Relaxed structures from a DFT study of these cases, among others:
- MoO2Cl2 adsorbed on a full inhibitor layer of butylamine (bound by BuNH2 → C4H10N* + ½ H2; 5.9 per nm²) on bare Mo(110)
- the reaction MoO2Cl2 → MoO2Cl* + Cl* at a full inhibitor layer of butylamine (bound by BuNH2 → C4H10N* + ½ H2; 5.9 per nm²) on bare Mo(110)
- the reaction MoO2Cl2 → MoO2Cl2* (between the inhibitors) at a full inhibitor layer of butylamine (bound by BuNH2 → C4H10N* + ½ H2; 5.9 per nm²) on bare Mo(110)
- the reaction [C4H10N]* + MoO2Cl2 → Cl* + [C4H10N]MoO2Cl* at a full inhibitor layer of butylamine (bound by BuNH2 → C4H10N* + ½ H2; 5.9 per nm²) on bare Mo(110)
- MoO2Cl2 adsorbed on a full inhibitor layer of butylamine (bound by BuNH2 → C4H10N* + ½ H2; 5.9 per nm²), less one molecule per cell, on bare Mo(110)
- the reaction MoO2Cl2 → MoOCl2* + O* at a full inhibitor layer of butylamine (bound by BuNH2 → C4H10N* + ½ H2; 5.9 per nm²), less one molecule per cell, on bare Mo(110)
- the reaction [C4H10N]* + MoO2Cl2 → Cl* + [C4H10N]MoO2Cl* at a full inhibitor layer of butylamine (bound by BuNH2 → C4H10N* + ½ H2; 5.9 per nm²), less one molecule per cell, on bare Mo(110)
- the reaction MoO2Cl2 → MoO2Cl* + Cl* at a full inhibitor layer of butylamine (bound by BuNH2 → C4H10N* + ½ H2; 5.9 per nm²), less one molecule per cell, on bare Mo(110)

They can include metastable forms and reference structures, such as a clean host or a free molecule. Learned potentials proposed many of the starting structures, and made any amorphous part.

A slab (C32Cl2H80Mo89N8O2), relaxed in r2SCAN+rVV10 with the first 44 atoms held:
213
Lattice="12.9631 0 0 -6.1003 11.8623 0 0 0 30" pbc="T T F"
Mo 6.482 0 6
Mo 9.15 0.539 6
Mo 11.819 1.078 6
Mo 1.525 1.618 6
Mo 4.194 2.157 6
Mo 6.863 2.696 6
Mo 9.532 3.235 6
Mo -0.762 3.774 6
Mo 1.906 4.314 6
Mo 4.575 4.853 6
Mo 7.244 5.392 6
Mo -3.05 5.931 6
Mo -0.381 6.47 6
Mo 2.288 7.01 6
Mo 4.957 7.549 6
Mo 7.625 8.088 6
Mo -2.669 8.627 6
Mo 0 9.166 6
Mo 2.669 9.706 6
Mo 5.338 10.245 6
Mo -4.957 10.784 6
Mo -2.288 11.323 6
Mo 0 0 8.223
Mo 2.669 0.539 8.223
Mo 5.338 1.078 8.223
Mo 8.007 1.618 8.223
Mo 10.676 2.157 8.223
Mo 0.381 2.696 8.223
Mo 3.05 3.235 8.223
Mo 5.719 3.774 8.223
Mo 8.388 4.314 8.223
Mo -1.906 4.853 8.223
Mo 0.763 5.392 8.223
Mo 3.431 5.931 8.223
Mo 6.1 6.47 8.223
Mo 8.769 7.01 8.223
Mo -1.525 7.549 8.223
Mo 1.144 8.088 8.223
Mo 3.813 8.627 8.223
Mo 6.482 9.166 8.223
Mo -3.813 9.706 8.223
Mo -1.144 10.245 8.223
Mo 1.525 10.784 8.223
Mo 4.194 11.323 8.223
Mo 9.148 0.54 10.429
Mo 4.182 2.154 10.418
Mo 1.921 4.322 10.425
Mo 7.255 5.413 10.442
Mo -0.004 9.169 10.431
Mo -4.955 10.782 10.43
Mo 6.485 0.006 10.467
Mo 11.806 1.069 10.467
Mo 1.52 1.6 10.456
Mo 6.857 2.703 10.471
Mo 9.541 3.247 10.481
Mo -0.733 3.788 10.478
Mo 4.593 4.875 10.465
Mo 9.907 5.908 10.454
Mo -0.393 6.453 10.48
Mo 2.281 7.004 10.468
Mo 4.938 7.534 10.467
Mo 7.615 8.071 10.476
Mo -2.663 8.619 10.468
Mo 2.665 9.711 10.468
Mo 5.355 10.25 10.469
Mo -2.295 11.323 10.471
Mo 2.671 0.563 12.546
Mo 10.673 2.149 12.512
Mo 0.413 2.68 12.543
Mo 3.075 3.228 12.543
Mo 5.758 3.778 12.536
Mo -1.538 7.524 12.517
Mo 6.482 9.155 12.527
Mo 1.526 10.783 12.514
Mo 8.418 4.266 12.629
Mo 3.431 5.847 12.622
Mo 8.744 7.053 12.649
Mo 3.779 8.711 12.607
Mo -3.777 9.7 12.649
Mo 12.942 0.019 12.68
Mo 5.346 1.067 12.663
Mo 7.977 1.601 12.672
Mo 0.778 5.422 12.679
Mo 1.156 8.077 12.654
Mo -1.16 10.269 12.651
Mo 4.245 11.307 12.672
Mo -1.891 4.849 12.847
Mo 6.094 6.454 12.8
N 2.449 8.481 14.347
N 6.651 1.177 14.384
N 9.653 4.142 14.414
N 4.587 6.179 14.396
N 7.477 6.977 14.407
N -2.471 9.924 14.371
N 5.524 11.636 14.421
N -0.431 5.315 14.462
H 9.667 3.137 14.615
H 6.698 0.219 14.735
H 4.494 7.098 14.828
H 2.519 7.577 14.815
H -2.387 8.992 14.778
H 1.158 0.926 14.919
H 11.114 1.739 14.921
H 7.532 6.114 14.944
H -0.318 7.358 14.941
H 7.393 9.034 14.853
H 2.377 10.503 14.918
H 5.662 10.752 14.908
H 0.424 2.528 14.996
H -0.325 4.445 14.979
H 3.631 0.027 15.11
H 4.836 4.217 15.103
H 6.785 3.065 15.287
C 11.373 0.799 15.442
C 7.241 8.06 15.369
C 2.301 9.502 15.39
C 4.453 5.181 15.471
C -0.47 6.392 15.463
C -2.601 10.863 15.494
C 0.776 1.682 15.627
C 6.53 2.035 15.574
H 9.67 5.86 15.589
C 9.465 4.795 15.713
H 3.387 5.006 15.678
H 6.2 8.039 15.724
H 5.489 2.047 15.928
H 2.759 2.505 15.883
H -1.461 6.451 15.935
H 1.306 9.437 15.851
H -3.614 10.809 15.919
H 10.495 0.517 16.037
H 8.409 4.71 16.024
H 4.351 9.611 16.016
H 1.58 6.315 16.128
H -0.571 10.679 16.157
H 8.478 1.567 16.321
H -3.76 8.137 16.258
C -0.415 1.101 16.365
C 1.918 2.168 16.498
H -1.593 4.213 16.534
C 3.374 9.384 16.464
C 0.575 6.237 16.562
C 8.164 7.991 16.578
C -1.578 10.569 16.581
C 7.442 1.545 16.686
H 6.224 5.466 16.687
C 10.316 4.205 16.829
C 5.134 5.564 16.779
H 3.425 8.334 16.784
H 12.854 0.186 16.888
H 7.209 0.489 16.875
H -1.669 9.509 16.859
H 10.049 3.149 16.966
H 0.512 5.221 16.975
H 4.939 6.625 16.989
H 8.111 6.974 16.987
H 2.277 1.366 17.147
H -0.751 1.795 17.145
H 1.609 3.001 17.135
H 0.434 8.261 17.288
H -5.093 9.998 17.323
H 2.975 11.296 17.357
H 4.543 0.619 17.574
H 4.786 3.668 17.743
C 0.403 7.244 17.695
C 7.809 8.966 17.69
C 3.128 10.262 17.681
H 7.507 3.382 17.795
C -1.725 11.429 17.826
C 7.325 2.319 17.99
C 4.631 4.731 17.951
H 3.547 4.86 18.043
H -2.648 6.02 17.978
H 6.766 8.807 17.984
C 10.154 4.949 18.15
H -0.598 7.125 18.126
H 2.192 9.95 18.158
H -2.757 11.37 18.191
H 5.194 10.582 18.254
H 6.299 2.249 18.368
H 2.459 7.209 18.395
H 9.118 4.854 18.496
H -3.199 8.927 18.63
H 0.265 11.055 18.598
H 9.32 1.815 18.698
C 4.263 10.213 18.692
C 1.447 7.09 18.793
H -0.809 4.583 18.917
C -4.25 8.793 18.904
C -0.773 11.011 18.937
H 4.44 9.189 19.035
C 8.286 1.812 19.057
C -1.85 4.453 19.223
H 6.388 4.996 19.199
H 8.043 0.787 19.344
C 5.302 5.108 19.263
H 1.391 6.101 19.25
H 8.607 7.789 19.323
H -0.969 9.982 19.254
H 10.966 3.39 19.425
H 5.093 6.15 19.522
O 1.51 3.73 19.558
H 1.31 7.837 19.578
H 4.047 10.825 19.569
O 3.73 2.018 19.705
H -4.483 9.514 19.688
Cl 0.798 0.529 19.809
H -0.873 11.662 19.806
H 8.244 2.427 19.959
H 4.952 4.48 20.083
H -1.986 4.99 20.163
Mo 2.155 2.322 20.258
Cl 2.147 2.5 22.523

A slab (C32Cl2H80Mo89N8O2), relaxed in r2SCAN+rVV10 with the first 44 atoms held:
213
Lattice="12.9631 0 0 -6.1003 11.8623 0 0 0 30" pbc="T T F"
Mo 6.482 0 6
Mo 9.15 0.539 6
Mo 11.819 1.078 6
Mo 1.525 1.618 6
Mo 4.194 2.157 6
Mo 6.863 2.696 6
Mo 9.532 3.235 6
Mo -0.762 3.774 6
Mo 1.906 4.314 6
Mo 4.575 4.853 6
Mo 7.244 5.392 6
Mo -3.05 5.931 6
Mo -0.381 6.47 6
Mo 2.288 7.01 6
Mo 4.957 7.549 6
Mo 7.625 8.088 6
Mo -2.669 8.627 6
Mo 0 9.166 6
Mo 2.669 9.706 6
Mo 5.338 10.245 6
Mo -4.957 10.784 6
Mo -2.288 11.323 6
Mo 0 0 8.223
Mo 2.669 0.539 8.223
Mo 5.338 1.078 8.223
Mo 8.007 1.618 8.223
Mo 10.676 2.157 8.223
Mo 0.381 2.696 8.223
Mo 3.05 3.235 8.223
Mo 5.719 3.774 8.223
Mo 8.388 4.314 8.223
Mo -1.906 4.853 8.223
Mo 0.763 5.392 8.223
Mo 3.431 5.931 8.223
Mo 6.1 6.47 8.223
Mo 8.769 7.01 8.223
Mo -1.525 7.549 8.223
Mo 1.144 8.088 8.223
Mo 3.813 8.627 8.223
Mo 6.482 9.166 8.223
Mo -3.813 9.706 8.223
Mo -1.144 10.245 8.223
Mo 1.525 10.784 8.223
Mo 4.194 11.323 8.223
Mo 9.15 0.54 10.427
Mo 4.183 2.153 10.416
Mo 1.922 4.322 10.427
Mo 7.254 5.414 10.444
Mo -0.003 9.169 10.43
Mo -4.954 10.78 10.431
Mo 6.486 0.006 10.465
Mo 11.807 1.067 10.467
Mo 1.521 1.6 10.456
Mo 6.858 2.704 10.47
Mo 9.544 3.25 10.482
Mo -0.731 3.789 10.477
Mo 4.592 4.877 10.464
Mo 9.908 5.908 10.455
Mo -0.393 6.452 10.479
Mo 2.28 7.004 10.464
Mo 4.939 7.533 10.468
Mo 7.613 8.07 10.479
Mo -2.662 8.618 10.468
Mo 2.666 9.711 10.467
Mo 5.355 10.25 10.468
Mo -2.295 11.323 10.469
Mo 2.666 0.564 12.538
Mo 10.672 2.148 12.51
Mo 0.41 2.682 12.547
Mo 3.073 3.231 12.543
Mo 5.762 3.781 12.531
Mo -1.538 7.524 12.518
Mo 6.48 9.151 12.529
Mo 1.527 10.783 12.513
Mo 8.428 4.267 12.634
Mo 3.429 5.857 12.625
Mo 8.741 7.055 12.646
Mo 1.158 8.08 12.649
Mo 3.782 8.703 12.607
Mo -1.164 10.275 12.645
Mo 12.935 0.013 12.679
Mo 5.354 1.068 12.657
Mo 7.982 1.603 12.664
Mo 0.778 5.425 12.679
Mo -3.774 9.7 12.651
Mo 4.245 11.307 12.671
Mo 6.085 6.44 12.808
Mo -1.885 4.853 12.851
N 2.445 8.502 14.343
N 6.659 1.192 14.378
N 9.657 4.166 14.425
N 4.584 6.104 14.425
N 7.471 6.982 14.402
N -2.478 9.967 14.375
N 5.514 11.632 14.426
N -0.432 5.367 14.466
H 9.67 3.164 14.636
H 6.704 0.241 14.744
H 2.51 7.609 14.834
H -2.384 9.05 14.81
H 7.327 9.041 14.818
H 1.111 0.946 14.867
H 11.049 1.723 14.912
H 0.341 2.541 14.895
H 4.665 4.069 14.877
H 7.543 6.126 14.945
H 4.488 6.991 14.92
H -0.356 7.432 14.852
H 2.405 10.54 14.86
H 5.649 10.75 14.916
H 3.585 0.094 15.046
H -0.316 4.521 15.02
H 6.795 3.098 15.24
C 7.2 8.068 15.347
C 11.35 0.8 15.44
C 4.445 5.012 15.408
C -0.528 6.489 15.413
C 2.278 9.553 15.353
C 0.732 1.728 15.547
C -2.644 10.941 15.462
C 6.54 2.075 15.551
H 9.65 5.899 15.579
H 2.728 2.534 15.719
C 9.463 4.832 15.716
H 3.391 4.925 15.715
H 6.159 8.021 15.696
H -1.543 6.562 15.826
H 1.263 9.528 15.771
H 5.5 2.095 15.907
H -3.667 10.891 15.867
H 8.41 4.734 16.03
H 10.492 0.5 16.054
H 4.303 9.595 16.063
H 1.481 6.492 16.22
H -0.629 10.785 16.178
C -0.432 1.159 16.335
H 8.486 1.6 16.295
H -3.812 8.237 16.251
C 1.883 2.274 16.365
H 6.35 5.261 16.395
C 3.298 9.429 16.475
H -1.589 4.292 16.554
C 0.447 6.419 16.584
C 8.114 8.059 16.565
C -1.647 10.703 16.584
C 7.453 1.603 16.67
C 5.299 5.095 16.664
C 10.319 4.27 16.842
H 3.282 8.39 16.828
H -0.098 0.274 16.891
H 7.206 0.555 16.884
H 1.589 3.173 16.913
H -1.754 9.661 16.915
H 10.066 3.213 16.993
H 8.095 7.052 17.001
H 2.227 1.531 17.087
H -0.769 1.881 17.088
H 5.253 4.114 17.148
H 0.373 5.434 17.062
H 0.226 8.485 17.137
H 7.703 10.073 17.209
H 4.936 7.141 17.272
H 2.974 11.385 17.303
H 4.488 0.8 17.477
C 0.163 7.505 17.62
C 7.7 9.061 17.632
C 4.852 6.131 17.687
C 3.045 10.354 17.656
H 7.603 3.45 17.759
C -1.818 11.63 17.777
H 3.79 5.967 17.908
H 6.665 8.856 17.927
C 7.362 2.401 17.962
H -2.669 6.098 17.968
H -0.877 7.407 17.953
H 2.069 10.112 18.091
H -2.865 11.614 18.103
C 10.135 5.029 18.152
H 6.329 2.392 18.325
H 5.093 10.58 18.329
H 9.095 4.934 18.485
H 2.128 7.567 18.544
H -3.322 9.198 18.589
H 9.323 1.81 18.696
C 4.125 10.259 18.723
H 0.126 11.232 18.653
H 6.722 6.227 18.785
C 1.079 7.471 18.835
C -4.364 9.01 18.86
C -0.926 11.251 18.95
C 8.286 1.858 19.044
H -0.839 4.683 18.958
C 5.66 6.044 18.976
O 4.03 2.755 19.061
O 1.659 4.281 19.08
H 4.237 9.232 19.081
C -1.884 4.552 19.248
H 7.994 0.847 19.336
H 8.553 8.025 19.332
H -1.177 10.256 19.328
H 5.57 5.05 19.419
H 0.98 6.532 19.378
H 10.929 3.491 19.462
H 0.849 8.291 19.52
H -4.652 9.755 19.603
H 3.895 10.889 19.584
H 5.325 6.774 19.716
H 5.071 0.1 19.77
Mo 2.554 3.056 19.85
H 8.264 2.482 19.939
Cl 1.3 1.137 19.975
H -2.042 5.102 20.177
Cl 2.942 3.628 22.016

A slab (C32Cl2H80Mo89N8O2, net moment 0.6 μB), relaxed in r2SCAN+rVV10 with the first 44 atoms held:
213
Lattice="12.9631 0 0 -6.1003 11.8623 0 0 0 30" pbc="T T F"
Mo 6.482 0 6
Mo 9.15 0.539 6
Mo 11.819 1.078 6
Mo 1.525 1.618 6
Mo 4.194 2.157 6
Mo 6.863 2.696 6
Mo 9.532 3.235 6
Mo -0.762 3.774 6
Mo 1.906 4.314 6
Mo 4.575 4.853 6
Mo 7.244 5.392 6
Mo -3.05 5.931 6
Mo -0.381 6.47 6
Mo 2.288 7.01 6
Mo 4.957 7.549 6
Mo 7.625 8.088 6
Mo -2.669 8.627 6
Mo 0 9.166 6
Mo 2.669 9.706 6
Mo 5.338 10.245 6
Mo -4.957 10.784 6
Mo -2.288 11.323 6
Mo 0 0 8.223
Mo 2.669 0.539 8.223
Mo 5.338 1.078 8.223
Mo 8.007 1.618 8.223
Mo 10.676 2.157 8.223
Mo 0.381 2.696 8.223
Mo 3.05 3.235 8.223
Mo 5.719 3.774 8.223
Mo 8.388 4.314 8.223
Mo -1.906 4.853 8.223
Mo 0.763 5.392 8.223
Mo 3.431 5.931 8.223
Mo 6.1 6.47 8.223
Mo 8.769 7.01 8.223
Mo -1.525 7.549 8.223
Mo 1.144 8.088 8.223
Mo 3.813 8.627 8.223
Mo 6.482 9.166 8.223
Mo -3.813 9.706 8.223
Mo -1.144 10.245 8.223
Mo 1.525 10.784 8.223
Mo 4.194 11.323 8.223
Mo 9.149 0.539 10.43
Mo 4.183 2.153 10.417
Mo 1.921 4.322 10.425
Mo 7.255 5.413 10.442
Mo -0.003 9.169 10.431
Mo -4.954 10.782 10.431
Mo 6.486 0.006 10.467
Mo 11.806 1.069 10.467
Mo 1.52 1.6 10.456
Mo 6.857 2.703 10.471
Mo 9.542 3.247 10.481
Mo -0.732 3.788 10.478
Mo 4.592 4.875 10.465
Mo 9.908 5.908 10.454
Mo -0.393 6.453 10.48
Mo 2.282 7.004 10.468
Mo 4.939 7.534 10.468
Mo 7.615 8.071 10.477
Mo -2.663 8.619 10.468
Mo 2.665 9.711 10.468
Mo 5.356 10.25 10.468
Mo -2.296 11.324 10.47
Mo 2.67 0.563 12.546
Mo 10.672 2.149 12.512
Mo 0.412 2.68 12.544
Mo 3.075 3.229 12.542
Mo 5.758 3.778 12.536
Mo -1.538 7.523 12.518
Mo 6.483 9.154 12.527
Mo 1.525 10.783 12.515
Mo 8.418 4.265 12.629
Mo 3.431 5.847 12.623
Mo 8.744 7.052 12.648
Mo 3.779 8.71 12.606
Mo -3.775 9.7 12.65
Mo -1.16 10.269 12.648
Mo 12.941 0.018 12.678
Mo 5.346 1.066 12.663
Mo 7.977 1.6 12.67
Mo 0.778 5.422 12.678
Mo 1.156 8.077 12.655
Mo 4.245 11.307 12.672
Mo -1.891 4.849 12.847
Mo 6.095 6.452 12.8
N 2.45 8.482 14.346
N 6.654 1.175 14.382
N 9.653 4.14 14.412
N 4.589 6.182 14.395
N 7.477 6.98 14.405
N -2.467 9.922 14.369
N 5.526 11.636 14.418
N -0.432 5.316 14.46
H 9.666 3.136 14.616
H 6.697 0.218 14.735
H 4.495 7.101 14.826
H 2.519 7.578 14.815
H -2.386 8.991 14.778
H 7.395 9.038 14.85
H 1.163 0.927 14.91
H 11.117 1.741 14.918
H 7.533 6.118 14.943
H -0.319 7.361 14.938
H 2.378 10.504 14.916
H 5.662 10.753 14.905
H 0.428 2.53 14.986
H -0.326 4.447 14.979
H 3.635 0.026 15.108
H 4.834 4.22 15.104
H 6.786 3.065 15.284
C 11.378 0.802 15.439
C 7.243 8.064 15.366
C 2.303 9.503 15.389
C 4.454 5.184 15.472
C -0.471 6.395 15.461
C -2.597 10.863 15.492
C 0.782 1.685 15.617
C 6.531 2.035 15.572
H 9.671 5.861 15.584
C 9.465 4.796 15.711
H 3.387 5.012 15.679
H 6.203 8.042 15.723
H 5.489 2.046 15.925
H 2.765 2.509 15.869
H -1.461 6.454 15.932
H 1.309 9.439 15.851
H -3.61 10.809 15.917
H 10.502 0.519 16.037
H 8.409 4.712 16.021
H 4.354 9.614 16.013
H 1.58 6.319 16.126
H -0.567 10.679 16.156
H 8.479 1.568 16.32
H -3.757 8.141 16.254
C -0.407 1.105 16.358
C 1.925 2.173 16.486
H -1.593 4.215 16.534
C 3.378 9.386 16.461
C 0.574 6.24 16.56
C 8.167 7.995 16.575
C -1.575 10.57 16.58
C 7.443 1.546 16.684
H 6.226 5.469 16.685
C 10.315 4.207 16.827
C 5.136 5.567 16.778
H 3.429 8.336 16.781
H 12.862 0.191 16.883
H 7.21 0.49 16.874
H -1.667 9.51 16.859
H 10.048 3.152 16.966
H 0.511 5.224 16.973
H 4.942 6.628 16.989
H 8.114 6.978 16.983
H 2.284 1.373 17.137
H -0.741 1.799 17.139
H 1.616 3.006 17.122
H 0.431 8.264 17.286
H -5.09 10.002 17.32
H 2.978 11.297 17.355
H 4.546 0.621 17.571
H 4.788 3.671 17.742
C 0.402 7.247 17.693
C 7.812 8.97 17.687
C 3.131 10.264 17.679
H 7.507 3.383 17.792
C -1.723 11.432 17.824
C 7.325 2.32 17.988
C 4.634 4.734 17.95
H 3.55 4.863 18.045
H -2.651 6.024 17.974
H 6.769 8.811 17.979
C 10.152 4.952 18.147
H -0.599 7.127 18.125
H 2.195 9.951 18.155
H -2.756 11.375 18.189
H 5.197 10.586 18.253
H 6.3 2.25 18.366
H 2.457 7.213 18.393
H 9.115 4.857 18.493
H -3.198 8.931 18.63
H 0.266 11.058 18.601
H 9.32 1.817 18.697
C 4.266 10.215 18.69
C 1.445 7.093 18.792
H -0.811 4.588 18.918
C -4.249 8.798 18.902
C -0.774 11.014 18.937
H 4.444 9.191 19.033
C 8.287 1.814 19.055
C -1.852 4.458 19.221
H 6.393 4.998 19.197
H 1.39 6.103 19.247
H 8.042 0.789 19.343
C 5.306 5.11 19.262
H 8.608 7.794 19.321
H -0.97 9.986 19.256
H 10.965 3.395 19.424
O 1.494 3.747 19.517
H 5.098 6.152 19.522
H 1.307 7.84 19.576
H 4.05 10.826 19.567
O 3.739 2.022 19.67
H -4.484 9.52 19.684
Cl 0.793 0.532 19.793
H -0.876 11.667 19.804
H 8.244 2.429 19.956
H 4.956 4.481 20.081
Mo 2.158 2.341 20.214
H -1.991 4.995 20.161
Cl 2.125 2.49 22.489

A slab (C32Cl2H80Mo89N8O2), relaxed in r2SCAN+rVV10 with the first 44 atoms held:
213
Lattice="12.9631 0 0 -6.1003 11.8623 0 0 0 30" pbc="T T F"
Mo 6.482 0 6
Mo 9.15 0.539 6
Mo 11.819 1.078 6
Mo 1.525 1.618 6
Mo 4.194 2.157 6
Mo 6.863 2.696 6
Mo 9.532 3.235 6
Mo -0.762 3.774 6
Mo 1.906 4.314 6
Mo 4.575 4.853 6
Mo 7.244 5.392 6
Mo -3.05 5.931 6
Mo -0.381 6.47 6
Mo 2.288 7.01 6
Mo 4.957 7.549 6
Mo 7.625 8.088 6
Mo -2.669 8.627 6
Mo 0 9.166 6
Mo 2.669 9.706 6
Mo 5.338 10.245 6
Mo -4.957 10.784 6
Mo -2.288 11.323 6
Mo 0 0 8.223
Mo 2.669 0.539 8.223
Mo 5.338 1.078 8.223
Mo 8.007 1.618 8.223
Mo 10.676 2.157 8.223
Mo 0.381 2.696 8.223
Mo 3.05 3.235 8.223
Mo 5.719 3.774 8.223
Mo 8.388 4.314 8.223
Mo -1.906 4.853 8.223
Mo 0.763 5.392 8.223
Mo 3.431 5.931 8.223
Mo 6.1 6.47 8.223
Mo 8.769 7.01 8.223
Mo -1.525 7.549 8.223
Mo 1.144 8.088 8.223
Mo 3.813 8.627 8.223
Mo 6.482 9.166 8.223
Mo -3.813 9.706 8.223
Mo -1.144 10.245 8.223
Mo 1.525 10.784 8.223
Mo 4.194 11.323 8.223
Mo 9.121 0.533 10.424
Mo 1.492 1.62 10.418
Mo 4.174 2.168 10.403
Mo 6.847 2.695 10.449
Mo 9.532 3.244 10.442
Mo 1.895 4.324 10.447
Mo 0.001 9.145 10.426
Mo 11.8 1.061 10.454
Mo -0.761 3.778 10.468
Mo 4.58 4.869 10.458
Mo 7.267 5.437 10.479
Mo -3.048 5.943 10.514
Mo -0.381 6.457 10.471
Mo 2.284 7.005 10.46
Mo 4.935 7.524 10.46
Mo 7.606 8.078 10.46
Mo -2.659 8.618 10.468
Mo 2.67 9.702 10.474
Mo 5.337 10.254 10.478
Mo -4.944 10.803 10.458
Mo -2.287 11.32 10.454
Mo 0.364 11.846 10.49
Mo 2.675 0.612 12.533
Mo 10.659 2.075 12.488
Mo 5.78 3.744 12.536
Mo 6.389 9.093 12.5
Mo 1.546 10.789 12.541
Mo 8.037 1.579 12.617
Mo 0.321 2.688 12.607
Mo 3.123 3.218 12.578
Mo 8.427 4.193 12.603
Mo 0.765 5.38 12.621
Mo 3.447 5.8 12.649
Mo -1.478 7.591 12.644
Mo 3.746 8.655 12.631
Mo -3.867 9.736 12.647
Mo 5.364 1.058 12.693
Mo -1.966 4.812 12.658
Mo 1.147 8.013 12.651
Mo -1.125 10.198 12.743
Mo 4.259 11.309 12.707
Mo -0.005 0.021 12.756
Mo 6.09 6.461 12.775
Mo 8.776 7.188 12.821
O -4.418 11.313 13.973
N 6.892 0.766 14.248
N 0.009 4.141 14.258
N 9.619 4.101 14.426
N 4.686 5.998 14.412
N 7.348 7.024 14.422
N -2.617 7.145 14.393
N 2.444 8.311 14.379
N 5.57 11.455 14.444
H -0.961 3.923 14.522
H 0.64 11.651 14.538
H 9.768 3.102 14.596
Mo -2.43 11.49 14.638
H -2.467 6.175 14.672
Cl 2.996 2.079 14.845
H 2.501 7.382 14.796
O -0.988 10.314 14.751
H 5.721 10.524 14.829
H 5.099 3.988 14.876
H 4.565 6.873 14.924
H 7.488 6.187 14.977
H 6.112 8.631 15.004
H 11.528 1.524 15.245
H 1.648 4.973 15.239
H 2.552 10.247 15.198
H 6.882 2.529 15.381
C 5.04 4.966 15.393
C 7.039 8.124 15.354
H 7.835 8.878 15.35
H -2.722 8.962 15.438
C 7.209 1.49 15.497
C 0.625 4.674 15.49
C 2.154 9.259 15.475
C 11.773 0.51 15.592
H 8.303 1.516 15.635
H 1.068 9.37 15.604
C 9.118 4.61 15.72
H 9.122 5.698 15.716
C -2.655 7.897 15.656
H 8.067 4.306 15.845
H 6.038 5.157 15.812
H 0.1 5.594 15.77
H -0.147 0.542 15.938
H -0.538 7.795 15.997
H 3.111 4.459 16.099
H -3.563 7.635 16.215
H 9.814 0.307 16.418
H 1.372 2.935 16.548
C 4.036 4.833 16.525
C -1.465 7.614 16.556
C 10.845 0.104 16.73
C 6.568 0.86 16.722
H 5.479 0.987 16.677
H -0.344 3.19 16.705
C 0.617 3.714 16.677
H 3.865 8.774 16.693
H 0.639 11.639 16.709
H -2.01 4.347 16.808
H -1.476 6.545 16.815
C 6.82 7.64 16.784
C 2.77 8.813 16.792
C 9.888 4.127 16.935
H 3.822 5.832 16.93
H 5.851 7.137 16.877
H 4.807 10.88 16.86
H 9.794 3.037 17.012
H 7.578 6.878 17.007
H 2.441 7.784 17.001
Cl -3.152 11.407 16.97
H 5.059 3.075 17.206
C 4.497 3.904 17.647
H -1.182 9.465 17.601
H 7.852 9.315 17.653
H 6.112 9.464 17.651
H 2.633 10.739 17.742
C -1.484 8.441 17.838
C 6.926 8.751 17.814
H 11.308 1.855 17.898
H 1.748 5.048 17.935
C 7.11 1.445 18.019
H 7.068 2.54 17.975
C 0.832 4.45 17.994
C 2.376 9.701 17.966
C 11.151 0.785 18.066
H 8.174 1.193 18.109
H 3.625 3.444 18.119
H 0.02 5.171 18.138
H 1.287 9.676 18.077
H 0.294 0.208 18.184
C 9.379 4.783 18.214
H 9.555 5.864 18.153
H -2.514 8.527 18.204
H 8.293 4.653 18.274
H 6.19 5.123 18.265
H 0.405 7.646 18.568
H 10.271 0.71 18.714
C 5.33 4.613 18.706
C 12.354 0.206 18.799
C -0.606 7.851 18.933
H 1.686 2.758 19.056
H 6.059 11.038 19.101
C 6.348 0.944 19.237
H 5.291 1.215 19.171
C 0.904 3.51 19.189
H 4.732 5.372 19.218
C 6.876 8.218 19.238
H 4.13 9.357 19.191
H -0.037 2.972 19.315
H -1.016 6.904 19.296
C 3.042 9.28 19.268
H 0.296 11.716 19.301
H 7.707 7.531 19.421
H 5.95 7.669 19.426
H 5.703 3.917 19.461
C 10.023 4.229 19.477
H -1.857 4.362 19.456
H 2.8 8.243 19.516
H 9.821 3.16 19.582
H -0.393 0.773 19.706
H -0.521 8.525 19.788
H 6.946 9.023 19.972
H 1.105 4.052 20.115
H 2.722 9.906 20.103
H 6.752 1.356 20.164
H 9.643 4.731 20.369
